Relaxed point defects in ScAl3Te6 (P-31c)

Each is one defect in a periodic cell, named by the atoms that it adds and removes. Nearby atoms may have rearranged, and its site needn't be the most stable one. Unless it was free, the lattice is the bulk crystal's, which may come from another functional.

Br in place of one Te atom (Al18BrSc6Te35, charge +1), relaxed in r2SCAN+rVV10:
60
Lattice="5.7928 -10.0335 6.6438 -11.5856 0 6.6438 -5.7928 -10.0335 -6.6438" pbc="T T T"
Al -2.77 -14.983 -1.68
Al -11.59 -10.175 -1.663
Al -3.016 -5.076 -1.627
Te -0.999 -4.32 -0.162
Te -3.314 -17.042 -0.087
Te -6.748 -14.374 -0.1
Te -13.109 -8.667 -0.076
Te -1.502 -8.677 -0.081
Te -9.077 -7.008 -0.108
Te -2.537 -13.039 0.08
Te -10.058 -11.369 0.089
Te -4.861 -5.646 0.078
Sc -0.112 -13.357 1.582
Al -8.54 -15.118 1.657
Al -3.075 -15.127 1.669
Sc -11.577 -13.369 1.656
Al -11.576 -9.877 1.676
Al 0.019 -9.854 1.691
Al -8.807 -5.096 1.654
Al -2.773 -5.049 1.652
Sc -5.81 -3.297 1.683
Te -12.538 -15.701 3.229
Te -0.97 -15.665 3.211
Br 2.422 -13.405 3.188
Te -9.076 -13.022 3.214
Te -1.487 -11.397 3.249
Te -6.737 -5.658 3.223
Te -3.306 -2.989 3.233
Te -7.347 -1.317 3.228
Te -13.1 -11.386 3.253
Te -4.274 -18.693 3.412
Te -8.281 -17.029 3.43
Te -4.843 -14.364 3.439
Te -10.023 -8.711 3.439
Te 1.558 -8.666 3.431
Te -14.074 -7.095 3.426
Te -2.488 -6.986 3.387
Te -10.615 -4.386 3.413
Te 0.96 -4.341 3.408
Sc -5.782 -16.71 4.988
Al -8.827 -14.935 4.963
Al -2.762 -14.941 4.99
Al -11.557 -10.213 5.012
Al 0.024 -10.159 5.005
Sc -11.516 -6.713 4.994
Sc -0.01 -6.669 4.977
Al -8.529 -4.923 4.985
Al -3.03 -4.92 4.983
Te -1.551 -8.668 6.53
Te -6.779 -14.364 6.594
Te -9.065 -7.007 6.56
Te -10.652 -15.697 6.709
Te -2.502 -13.026 6.749
Te -4.819 -5.665 6.742
Te -8.28 -2.999 6.739
Te -10.034 -11.408 6.809
Te 1.54 -11.362 6.755
Al -8.537 -15.358 8.199
Al -0.019 -9.847 8.299
Al -8.816 -5.074 8.312

Br in place of one Te atom (Al18BrSc6Te35, charge -1), relaxed in r2SCAN+rVV10:
60
Lattice="5.7928 -10.0335 6.6438 -11.5856 0 6.6438 -5.7928 -10.0335 -6.6438" pbc="T T T"
Al -2.69 -14.966 -1.652
Al -11.616 -10.172 -1.64
Al -3.031 -4.832 -1.633
Te -3.302 -17.034 -0.081
Te -6.732 -14.384 -0.09
Te -13.133 -8.684 -0.063
Te -1.465 -8.692 -0.105
Te -9.112 -6.988 -0.062
Te -0.951 -4.294 -0.106
Te -2.34 -13.075 0.11
Te -10.067 -11.397 0.081
Te -4.812 -5.603 0.115
Al -8.544 -15.155 1.637
Sc -11.592 -13.407 1.645
Al -2.934 -15.115 1.673
Sc 0.282 -13.543 1.672
Al -11.586 -9.895 1.664
Al 0.073 -9.914 1.654
Al -8.801 -5.049 1.655
Al -2.737 -5.034 1.662
Sc -5.784 -3.268 1.681
Te -12.584 -15.742 3.14
Te -0.904 -15.798 3.246
Te -9.125 -13.113 3.209
Te -1.396 -11.455 3.22
Te -6.741 -5.611 3.24
Te -7.364 -1.323 3.24
Te -13.053 -11.411 3.277
Te -3.282 -2.981 3.257
Te -8.247 -17.099 3.358
Te -4.768 -14.394 3.408
Te -10.062 -8.663 3.401
Te 1.564 -8.664 3.42
Te -2.436 -6.98 3.383
Te -14.113 -6.802 3.362
Te -10.619 -4.309 3.383
Te 1.004 -4.326 3.445
Te -4.292 -18.677 3.467
Br 2.192 -12.887 3.814
Al -8.936 -15.088 4.947
Sc -11.632 -6.649 4.917
Sc -5.822 -16.668 5.016
Al -2.704 -14.995 4.964
Al -11.488 -10.219 5.028
Al 0.032 -10.175 4.993
Sc 0.042 -6.666 4.979
Al -8.571 -4.887 4.967
Al -2.998 -4.929 4.98
Te -10.87 -15.932 6.435
Te -6.892 -14.415 6.504
Te -1.536 -8.651 6.517
Te -9.14 -6.974 6.504
Te -2.443 -13.039 6.7
Te -4.817 -5.688 6.701
Te -8.292 -2.973 6.727
Te -9.903 -11.383 6.779
Te 1.53 -11.262 6.856
Al -8.932 -15.03 8.095
Al -8.853 -5.064 8.266
Al -0.056 -9.792 8.359

Br in place of one Te atom (Al18BrSc6Te35, atomic moments summing to 0.6 μB), relaxed in r2SCAN+rVV10:
60
Lattice="5.7928 -10.0335 6.6438 -11.5856 0 6.6438 -5.7928 -10.0335 -6.6438" pbc="T T T"
Al -2.723 -14.963 -1.656
Al -11.606 -10.167 -1.65
Al -3.039 -4.871 -1.619
Te -3.304 -17.033 -0.079
Te -6.734 -14.381 -0.092
Te -13.125 -8.669 -0.069
Te -1.48 -8.685 -0.106
Te -9.104 -6.99 -0.071
Te -0.964 -4.298 -0.123
Te -2.365 -13.072 0.114
Te -10.066 -11.378 0.084
Te -4.83 -5.607 0.109
Al -8.544 -15.138 1.637
Sc -11.585 -13.389 1.644
Al -2.973 -15.118 1.679
Sc 0.202 -13.497 1.654
Al -11.586 -9.884 1.67
Al 0.057 -9.892 1.66
Al -8.81 -5.055 1.659
Al -2.747 -5.034 1.665
Sc -5.792 -3.274 1.684
Te -0.923 -15.761 3.246
Te -12.573 -15.726 3.172
Te -9.1 -13.062 3.198
Te -1.407 -11.45 3.217
Te -6.748 -5.619 3.237
Te -3.292 -2.976 3.249
Te -7.353 -1.309 3.231
Te -13.07 -11.398 3.269
Te -4.286 -18.676 3.444
Te -8.255 -17.063 3.386
Te -4.792 -14.383 3.43
Te -10.051 -8.668 3.413
Te 1.562 -8.658 3.417
Te -2.455 -6.98 3.385
Te -14.148 -6.881 3.404
Te -10.631 -4.333 3.395
Te 0.984 -4.321 3.444
Br 2.303 -13.009 3.604
Al -8.895 -15.01 4.931
Sc -5.801 -16.683 5.009
Al -2.719 -14.973 4.982
Al -11.508 -10.216 5.017
Al 0.032 -10.172 4.984
Sc -11.582 -6.669 4.953
Sc 0.024 -6.668 4.979
Al -8.564 -4.888 4.974
Al -3.007 -4.92 4.98
Te -10.801 -15.861 6.503
Te -1.537 -8.661 6.515
Te -9.118 -6.973 6.529
Te -6.887 -14.376 6.566
Te -2.469 -13.028 6.721
Te -4.819 -5.675 6.711
Te -8.289 -2.977 6.737
Te -9.935 -11.378 6.782
Te 1.54 -11.306 6.805
Al -8.815 -15.241 8.089
Al -0.031 -9.812 8.324
Al -8.85 -5.057 8.293

Br in place of one Te atom (Al18BrSc6Te35, charge +1), relaxed in HSE06:
60
Lattice="5.7928 -10.0335 6.6438 -11.5856 0 6.6438 -5.7928 -10.0335 -6.6438" pbc="T T T"
Al -2.761 -14.974 -1.68
Al -11.588 -10.184 -1.66
Al -3.023 -5.077 -1.619
Te -1.003 -4.319 -0.171
Te -3.312 -17.028 -0.1
Te -6.759 -14.382 -0.112
Te -13.101 -8.672 -0.08
Te -1.489 -8.686 -0.095
Te -9.072 -7.001 -0.12
Te -2.548 -13.043 0.089
Te -10.057 -11.365 0.101
Te -4.857 -5.647 0.096
Sc -0.114 -13.355 1.584
Al -8.536 -15.12 1.657
Al -3.09 -15.126 1.669
Sc -11.576 -13.37 1.654
Al -11.572 -9.871 1.676
Al 0.023 -9.848 1.691
Al -8.816 -5.1 1.653
Al -2.765 -5.056 1.651
Sc -5.809 -3.296 1.683
Te -12.548 -15.702 3.218
Te -0.985 -15.663 3.197
Br 2.425 -13.425 3.182
Te -9.077 -13.025 3.204
Te -13.094 -11.382 3.24
Te -1.485 -11.383 3.24
Te -6.745 -5.656 3.206
Te -3.299 -2.996 3.217
Te -7.339 -1.307 3.217
Te -4.279 -18.699 3.424
Te -8.279 -17.017 3.442
Te 1.551 -8.669 3.444
Te -14.081 -7.088 3.441
Te -2.493 -6.977 3.397
Te -10.603 -4.386 3.424
Te 0.969 -4.347 3.42
Te -4.84 -14.361 3.454
Te -10.024 -8.721 3.451
Sc -5.782 -16.711 4.99
Al -8.839 -14.93 4.961
Al -2.756 -14.936 4.989
Al -11.557 -10.223 5.007
Al 0.027 -10.171 5.006
Sc -11.514 -6.712 4.993
Sc -0.011 -6.67 4.976
Al -8.518 -4.917 4.984
Al -3.042 -4.914 4.981
Te -1.542 -8.676 6.515
Te -9.058 -6.996 6.55
Te -6.791 -14.366 6.58
Te -10.647 -15.694 6.721
Te -2.502 -13.035 6.758
Te -10.041 -11.4 6.807
Te 1.536 -11.352 6.776
Te -4.813 -5.669 6.751
Te -8.283 -3.008 6.751
Al -8.527 -15.374 8.197
Al -0.019 -9.833 8.3
Al -8.823 -5.079 8.312

Br in place of one Te atom (Al18BrSc6Te35, atomic moments summing to 0.5 μB), relaxed in HSE06:
60
Lattice="5.7928 -10.0335 6.6438 -11.5856 0 6.6438 -5.7928 -10.0335 -6.6438" pbc="T T T"
Al -2.719 -14.955 -1.654
Al -11.606 -10.177 -1.651
Al -3.043 -4.863 -1.614
Te -3.292 -17.027 -0.093
Te -6.747 -14.378 -0.107
Te -13.115 -8.672 -0.081
Te -1.469 -8.699 -0.117
Te -9.103 -6.981 -0.084
Te -0.965 -4.303 -0.126
Te -2.347 -13.086 0.124
Te -10.071 -11.371 0.095
Te -4.825 -5.604 0.118
Al -8.534 -15.14 1.636
Sc -11.588 -13.388 1.642
Al -2.978 -15.122 1.678
Sc 0.218 -13.503 1.657
Al -11.586 -9.875 1.67
Al 0.063 -9.887 1.662
Al -8.819 -5.059 1.659
Al -2.74 -5.039 1.664
Sc -5.792 -3.274 1.686
Te -0.928 -15.765 3.235
Te -12.578 -15.72 3.173
Te -9.105 -13.074 3.192
Te -1.396 -11.45 3.2
Te -6.758 -5.619 3.225
Te -3.285 -2.983 3.237
Te -7.352 -1.302 3.222
Te -13.065 -11.396 3.258
Te -8.248 -17.058 3.388
Te -4.777 -14.379 3.446
Te -10.058 -8.674 3.423
Te 1.556 -8.662 3.433
Te -2.462 -6.968 3.398
Te -14.171 -6.872 3.42
Te -10.619 -4.333 3.409
Te -4.292 -18.68 3.455
Te 0.99 -4.322 3.452
Br 2.307 -13.015 3.604
Al -8.91 -15.015 4.927
Sc -5.8 -16.681 5.006
Al -2.705 -14.967 4.983
Al -11.508 -10.228 5.014
Al 0.03 -10.185 4.983
Sc -11.584 -6.668 4.953
Sc 0.024 -6.667 4.98
Al -8.552 -4.879 4.975
Al -3.018 -4.913 4.979
Te -10.812 -15.857 6.507
Te -6.91 -14.372 6.55
Te -1.53 -8.668 6.505
Te -9.118 -6.959 6.519
Te -2.47 -13.034 6.732
Te -4.809 -5.674 6.724
Te -8.299 -2.979 6.75
Te -9.939 -11.37 6.782
Te 1.534 -11.296 6.818
Al -8.819 -15.261 8.079
Al -0.033 -9.803 8.326
Al -8.855 -5.06 8.297

Br in place of one Te atom (Al18BrSc6Te35, charge -1), relaxed in HSE06:
60
Lattice="5.7928 -10.0335 6.6438 -11.5856 0 6.6438 -5.7928 -10.0335 -6.6438" pbc="T T T"
Al -2.686 -14.959 -1.649
Al -11.614 -10.183 -1.641
Al -3.036 -4.815 -1.628
Te -3.287 -17.03 -0.096
Te -6.747 -14.385 -0.101
Te -13.122 -8.69 -0.08
Te -1.459 -8.704 -0.112
Te -9.113 -6.978 -0.075
Te -0.948 -4.301 -0.11
Te -2.304 -13.092 0.118
Te -10.074 -11.392 0.093
Te -4.804 -5.594 0.127
Al -8.538 -15.162 1.637
Sc -11.592 -13.407 1.645
Al -2.932 -15.121 1.67
Sc 0.305 -13.554 1.673
Al -11.587 -9.885 1.664
Al 0.079 -9.908 1.653
Al -8.813 -5.053 1.655
Al -2.726 -5.038 1.663
Sc -5.786 -3.268 1.684
Te -0.91 -15.801 3.237
Te -12.585 -15.737 3.151
Te -9.129 -13.128 3.208
Te -1.375 -11.463 3.2
Te -6.754 -5.609 3.228
Te -3.283 -2.989 3.246
Te -7.364 -1.314 3.234
Te -13.045 -11.407 3.269
Te -8.235 -17.099 3.355
Te -4.753 -14.401 3.417
Te -10.069 -8.663 3.408
Te 1.557 -8.667 3.438
Te -2.443 -6.973 3.393
Te -14.124 -6.779 3.376
Te -10.609 -4.313 3.399
Te -4.297 -18.681 3.477
Te 1.007 -4.333 3.454
Br 2.189 -12.873 3.833
Al -8.953 -15.1 4.944
Sc -11.634 -6.652 4.92
Sc -5.82 -16.669 5.009
Al -2.692 -14.989 4.964
Al -11.487 -10.224 5.025
Al 0.028 -10.189 4.99
Sc 0.04 -6.667 4.983
Al -8.561 -4.874 4.968
Al -3.007 -4.924 4.977
Te -10.899 -15.928 6.418
Te -6.909 -14.419 6.482
Te -1.529 -8.657 6.51
Te -9.142 -6.953 6.493
Te -2.446 -13.047 6.712
Te -4.808 -5.684 6.706
Te -8.299 -2.976 6.742
Te -9.914 -11.378 6.774
Te 1.519 -11.253 6.87
Al -8.949 -15.029 8.083
Al -8.855 -5.067 8.276
Al -0.059 -9.781 8.361
